Relaxed structures from a DFT study of TiHI3 adsorbed on Al-terminated γ-TiAl(110)

They can include metastable forms and reference structures, such as a clean host or a free molecule. Learned potentials proposed many of the starting structures, and made any amorphous part.

A slab (Al48HI3Ti37), relaxed in rev-vdW-DF2 with the first 48 atoms held:
89
Lattice="12.1905 0 0 -4.0635 11.2331 0 0 0 25" pbc="T T F"
Al 0 1.404 6
Al 4.064 1.404 6
Al 8.127 1.404 6
Al 0 4.212 6
Al 4.064 4.212 6
Al 8.127 4.212 6
Al 0 7.021 6
Al 4.064 7.021 6
Al 8.127 7.021 6
Al 0 9.829 6
Al 4.064 9.829 6
Al 8.127 9.829 6
Ti 2.032 0 7.404
Ti 6.095 0 7.404
Ti 10.159 0 7.404
Ti 2.032 2.808 7.404
Ti 6.095 2.808 7.404
Ti 10.159 2.808 7.404
Ti -2.032 5.617 7.404
Ti 2.032 5.617 7.404
Ti 6.095 5.617 7.404
Ti -2.032 8.425 7.404
Ti 2.032 8.425 7.404
Ti 6.095 8.425 7.404
Al 0 1.404 8.808
Al 4.064 1.404 8.808
Al 8.127 1.404 8.808
Al 0 4.212 8.808
Al 4.064 4.212 8.808
Al 8.127 4.212 8.808
Al 0 7.021 8.808
Al 4.064 7.021 8.808
Al 8.127 7.021 8.808
Al 0 9.829 8.808
Al 4.064 9.829 8.808
Al 8.127 9.829 8.808
Ti 2.032 0 10.212
Ti 6.095 0 10.212
Ti 10.159 0 10.212
Ti 2.032 2.808 10.212
Ti 6.095 2.808 10.212
Ti 10.159 2.808 10.212
Ti -2.032 5.617 10.212
Ti 2.032 5.617 10.212
Ti 6.095 5.617 10.212
Ti -2.032 8.425 10.212
Ti 2.032 8.425 10.212
Ti 6.095 8.425 10.212
Al 0.003 1.423 11.628
Al 4.068 1.392 11.646
Al 8.123 1.389 11.634
Al 0.003 4.213 11.638
Al 4.065 4.21 11.63
Al 8.122 4.212 11.619
Al 0.005 7.022 11.63
Al 4.061 7.026 11.626
Al 8.123 7.018 11.631
Al 0.002 9.835 11.636
Al 4.06 9.842 11.645
Al 8.126 9.821 11.621
Ti 1.972 0.008 13.027
Ti 10.223 0.008 13.036
Ti 6.086 2.783 13.035
Ti 2.037 5.63 13.042
Ti 6.095 5.611 13.033
Ti 10.152 5.611 13.038
Ti -2.034 8.428 13.033
Ti 6.088 8.437 13.043
Ti 2.064 2.805 13.066
Ti 10.132 2.803 13.053
Ti 2.031 8.447 13.077
Ti 2.027 11.218 13.153
Al 8.125 4.224 14.346
Al -0.009 7.009 14.347
Al 4.077 7.014 14.347
Al 0.007 1.422 14.384
Al 8.189 1.401 14.434
Al -0.003 4.209 14.353
Al 4.071 4.22 14.358
Al 8.121 7.028 14.355
Al 8.13 9.821 14.383
Al 4.021 1.411 14.488
Al -0.096 9.811 14.454
Al 4.14 9.844 14.496
Ti 6.01 0.057 15.901
H 4.629 1.242 16.099
I 7.369 2.151 17.087
I 3.862 9.538 17.184
I -0.004 9.771 17.217

A slab (Al48HI3Ti37), relaxed in rev-vdW-DF2 with the first 48 atoms held:
89
Lattice="12.1905 0 0 -4.0635 11.2331 0 0 0 25" pbc="T T F"
Al 0 1.404 6
Al 4.064 1.404 6
Al 8.127 1.404 6
Al 0 4.212 6
Al 4.064 4.212 6
Al 8.127 4.212 6
Al 0 7.021 6
Al 4.064 7.021 6
Al 8.127 7.021 6
Al 0 9.829 6
Al 4.064 9.829 6
Al 8.127 9.829 6
Ti 2.032 0 7.404
Ti 6.095 0 7.404
Ti 10.159 0 7.404
Ti 2.032 2.808 7.404
Ti 6.095 2.808 7.404
Ti 10.159 2.808 7.404
Ti -2.032 5.617 7.404
Ti 2.032 5.617 7.404
Ti 6.095 5.617 7.404
Ti -2.032 8.425 7.404
Ti 2.032 8.425 7.404
Ti 6.095 8.425 7.404
Al 0 1.404 8.808
Al 4.064 1.404 8.808
Al 8.127 1.404 8.808
Al 0 4.212 8.808
Al 4.064 4.212 8.808
Al 8.127 4.212 8.808
Al 0 7.021 8.808
Al 4.064 7.021 8.808
Al 8.127 7.021 8.808
Al 0 9.829 8.808
Al 4.064 9.829 8.808
Al 8.127 9.829 8.808
Ti 2.032 0 10.212
Ti 6.095 0 10.212
Ti 10.159 0 10.212
Ti 2.032 2.808 10.212
Ti 6.095 2.808 10.212
Ti 10.159 2.808 10.212
Ti -2.032 5.617 10.212
Ti 2.032 5.617 10.212
Ti 6.095 5.617 10.212
Ti -2.032 8.425 10.212
Ti 2.032 8.425 10.212
Ti 6.095 8.425 10.212
Al -0.013 1.385 11.634
Al 4.068 1.437 11.611
Al 8.134 1.39 11.634
Al -0.006 4.192 11.628
Al 4.068 4.221 11.639
Al 8.133 4.217 11.623
Al -0.003 7.006 11.619
Al 8.121 7.044 11.648
Al 0.004 9.818 11.604
Al 4.061 9.816 11.641
Al 8.121 9.82 11.646
Al 4.079 7.03 11.654
Ti 2.131 0.021 13
Ti 6.023 0.027 12.98
Ti 2.01 2.795 13.049
Ti 10.157 2.767 13.036
Ti -2.017 5.595 13.024
Ti 1.995 5.583 13.048
Ti 6.122 5.632 13.031
Ti -1.994 8.428 13.037
Ti 1.999 8.398 13.034
Ti 6.137 2.823 13.051
Ti 6.061 11.178 13.141
Ti 6.102 8.47 13.322
Al 4.074 4.209 14.345
Al 0.015 1.374 14.37
Al 4.082 1.435 14.36
Al 8.089 1.402 14.45
Al -0.023 4.175 14.374
Al 8.141 4.222 14.352
Al -0.01 7.003 14.356
Al 3.936 6.978 14.375
Al 8.259 7.005 14.364
Al 0.017 9.833 14.367
Al 3.817 9.837 14.407
Al 8.313 9.87 14.416
Ti 5.905 10.722 15.823
H 4.22 10.055 16.049
I 5.982 7.887 16.411
I -3.832 10.842 17.136
I 8.729 1.505 17.236

A slab (Al48HI3Ti37, net moment 0.4 μB), relaxed in rev-vdW-DF2 with the first 48 atoms held:
89
Lattice="12.1905 0 0 -4.0635 11.2331 0 0 0 25" pbc="T T F"
Al 0 1.404 6
Al 4.064 1.404 6
Al 8.127 1.404 6
Al 0 4.212 6
Al 4.064 4.212 6
Al 8.127 4.212 6
Al 0 7.021 6
Al 4.064 7.021 6
Al 8.127 7.021 6
Al 0 9.829 6
Al 4.064 9.829 6
Al 8.127 9.829 6
Ti 2.032 0 7.404
Ti 6.095 0 7.404
Ti 10.159 0 7.404
Ti 2.032 2.808 7.404
Ti 6.095 2.808 7.404
Ti 10.159 2.808 7.404
Ti -2.032 5.617 7.404
Ti 2.032 5.617 7.404
Ti 6.095 5.617 7.404
Ti -2.032 8.425 7.404
Ti 2.032 8.425 7.404
Ti 6.095 8.425 7.404
Al 0 1.404 8.808
Al 4.064 1.404 8.808
Al 8.127 1.404 8.808
Al 0 4.212 8.808
Al 4.064 4.212 8.808
Al 8.127 4.212 8.808
Al 0 7.021 8.808
Al 4.064 7.021 8.808
Al 8.127 7.021 8.808
Al 0 9.829 8.808
Al 4.064 9.829 8.808
Al 8.127 9.829 8.808
Ti 2.032 0 10.212
Ti 6.095 0 10.212
Ti 10.159 0 10.212
Ti 2.032 2.808 10.212
Ti 6.095 2.808 10.212
Ti 10.159 2.808 10.212
Ti -2.032 5.617 10.212
Ti 2.032 5.617 10.212
Ti 6.095 5.617 10.212
Ti -2.032 8.425 10.212
Ti 2.032 8.425 10.212
Ti 6.095 8.425 10.212
Al -0.006 1.39 11.635
Al 4.07 1.422 11.633
Al 8.126 1.399 11.628
Al -0.005 4.198 11.625
Al 4.067 4.224 11.63
Al 8.129 4.214 11.632
Al -0.005 7.006 11.609
Al 8.138 7.022 11.633
Al 4.056 9.81 11.64
Al 8.125 9.83 11.639
Al 0.001 9.852 11.611
Al 4.061 7.03 11.656
Ti 2.051 0.009 13.033
Ti 6.094 0.008 13.043
Ti 2.027 2.814 13.043
Ti 10.159 2.774 13.033
Ti -2.025 5.606 13.025
Ti 1.997 5.619 13.037
Ti -1.968 8.433 12.992
Ti 1.933 8.431 13.023
Ti 6.103 2.848 13.054
Ti 6.141 5.65 13.089
Ti 6.126 8.401 13.15
Ti 6.097 11.182 13.078
Al 8.11 1.412 14.349
Al 4.042 4.228 14.334
Al 0.007 1.392 14.361
Al 4.072 1.424 14.358
Al -0.015 4.201 14.355
Al 8.17 4.206 14.369
Al -0.021 7.01 14.374
Al -0.008 9.847 14.37
Al 3.946 9.82 14.411
Al 8.214 9.832 14.384
Al 3.866 7.047 14.481
H 6.511 7.05 14.461
Al 8.436 7.02 14.563
Ti 6.044 8.461 15.809
I 4.465 6.509 17.129
I 4.916 10.524 17.147
I 8.29 7.521 17.266

A slab (Al48HI3Ti37, net moment 0.3 μB), relaxed in rev-vdW-DF2 with the first 48 atoms held:
89
Lattice="12.1905 0 0 -4.0635 11.2331 0 0 0 25" pbc="T T F"
Al 0 1.404 6
Al 4.064 1.404 6
Al 8.127 1.404 6
Al 0 4.212 6
Al 4.064 4.212 6
Al 8.127 4.212 6
Al 0 7.021 6
Al 4.064 7.021 6
Al 8.127 7.021 6
Al 0 9.829 6
Al 4.064 9.829 6
Al 8.127 9.829 6
Ti 2.032 0 7.404
Ti 6.095 0 7.404
Ti 10.159 0 7.404
Ti 2.032 2.808 7.404
Ti 6.095 2.808 7.404
Ti 10.159 2.808 7.404
Ti -2.032 5.617 7.404
Ti 2.032 5.617 7.404
Ti 6.095 5.617 7.404
Ti -2.032 8.425 7.404
Ti 2.032 8.425 7.404
Ti 6.095 8.425 7.404
Al 0 1.404 8.808
Al 4.064 1.404 8.808
Al 8.127 1.404 8.808
Al 0 4.212 8.808
Al 4.064 4.212 8.808
Al 8.127 4.212 8.808
Al 0 7.021 8.808
Al 4.064 7.021 8.808
Al 8.127 7.021 8.808
Al 0 9.829 8.808
Al 4.064 9.829 8.808
Al 8.127 9.829 8.808
Ti 2.032 0 10.212
Ti 6.095 0 10.212
Ti 10.159 0 10.212
Ti 2.032 2.808 10.212
Ti 6.095 2.808 10.212
Ti 10.159 2.808 10.212
Ti -2.032 5.617 10.212
Ti 2.032 5.617 10.212
Ti 6.095 5.617 10.212
Ti -2.032 8.425 10.212
Ti 2.032 8.425 10.212
Ti 6.095 8.425 10.212
Al 0.003 1.409 11.626
Al 4.065 1.422 11.641
Al 8.122 1.384 11.629
Al -0.008 4.212 11.629
Al 4.066 4.227 11.646
Al 8.136 4.193 11.611
Al -0.02 7.013 11.628
Al 8.143 7.036 11.611
Al -0.003 9.837 11.622
Al 4.055 9.804 11.642
Al 8.134 9.845 11.629
Al 4.06 7.017 11.655
Ti 2.038 0.045 13.039
Ti 6.123 2.815 13.041
Ti 10.147 2.789 13.026
Ti 6.218 5.617 13.015
Ti 10.122 5.611 13.009
Ti -2.017 8.447 13.023
Ti 6.151 8.412 13.044
Ti 2.031 11.202 13.046
Ti 6.09 11.211 13.045
Ti 2.052 2.864 13.105
Ti 1.973 5.618 13.14
Ti 1.989 8.385 13.069
Al -0.028 1.39 14.337
Al -0.036 9.855 14.348
Al 4.078 1.419 14.369
Al 8.127 1.382 14.361
Al 4.179 4.234 14.445
Al 8.152 4.195 14.374
H 1.614 6.948 14.419
Al 4.193 7.008 14.378
Al 8.167 7.033 14.375
Al 4.064 9.783 14.36
Al 8.156 9.841 14.355
Al -0.141 4.202 14.456
Al -0.304 7.039 14.56
Ti 1.967 5.55 15.796
I 0.542 3.518 17.102
I 4.268 4.932 17.221
I 0.614 7.527 17.196
